Relaxed point defects in Hf2NbC2 (C2/c)

Each is one defect in a periodic cell, named by the atoms that it adds and removes. Nearby atoms may have rearranged, and its site needn't be the most stable one. Unless it was free, the lattice is the bulk crystal's, which may come from another functional.

Sn in place of one Hf atom (C24Hf23Nb12Sn), relaxed in PBEsol:
60
Lattice="-3.44 0 10.4782 -10.0015 -4.8653 5.2423 20.0029 0 -10.4846" pbc="T T T"
C 15.036 -0.817 -7.866
Hf 13.194 -0.732 -6.555
C 11.353 -0.817 -5.23
C 16.876 -0.817 -5.238
Sn 9.576 -3.803 -3.931
Hf 12.369 -2.406 -3.945
Nb 9.576 -0.59 -3.931
Nb 15.104 -0.609 -3.923
C 7.683 -4.048 -2.585
C 7.798 -0.817 -2.632
C 13.315 -0.818 -2.628
Nb 5.933 -4.264 -1.292
Hf 3.195 -2.459 -1.309
Hf 8.699 -2.451 -1.296
Hf 5.957 -0.732 -1.307
Hf 11.484 -0.731 -1.3
C 4.169 -4.058 0.006
C 4.115 -0.817 0.004
C 9.635 -0.819 0.001
C 15.132 -0.835 -0.021
Hf 2.338 -4.138 1.318
Hf 7.856 -4.141 1.308
Hf -0.426 -2.379 1.311
Hf 5.093 -2.412 1.314
Hf 10.618 -2.412 1.302
Nb 2.325 -0.606 1.293
Nb 7.856 -0.609 1.308
Nb 13.386 -0.606 1.323
C 0.495 -4.05 2.629
C 6.021 -4.06 2.637
C 0.58 -0.836 2.637
C 6.076 -0.819 2.615
Nb -6.785 -4.264 3.914
Nb -1.285 -4.262 3.93
Hf -4.047 -2.459 3.932
Hf 1.475 -2.47 3.949
Hf 7.013 -2.451 3.912
Hf -1.299 -0.728 3.908
Hf 4.227 -0.73 3.916
Nb 4.256 -4.28 3.954
C -3.065 -4.058 5.234
C 2.46 -4.053 5.237
C -8.535 -4.048 5.208
C 2.397 -0.818 5.244
Nb 0.607 -0.609 6.539
Hf -4.902 -4.141 6.551
Hf 0.61 -4.141 6.55
Hf -2.146 -2.417 6.55
Hf 3.342 -2.406 6.561
C -6.752 -4.053 7.864
C -1.226 -4.058 7.867
C -1.164 -0.817 7.855
Nb -8.547 -4.28 9.147
Nb -3.006 -4.262 9.17
Hf -5.767 -2.47 9.151
Hf -2.992 -0.728 9.193
C -10.312 -4.06 10.464
C -4.787 -4.05 10.472
Hf -6.629 -4.138 11.783
C -8.461 -4.058 13.095
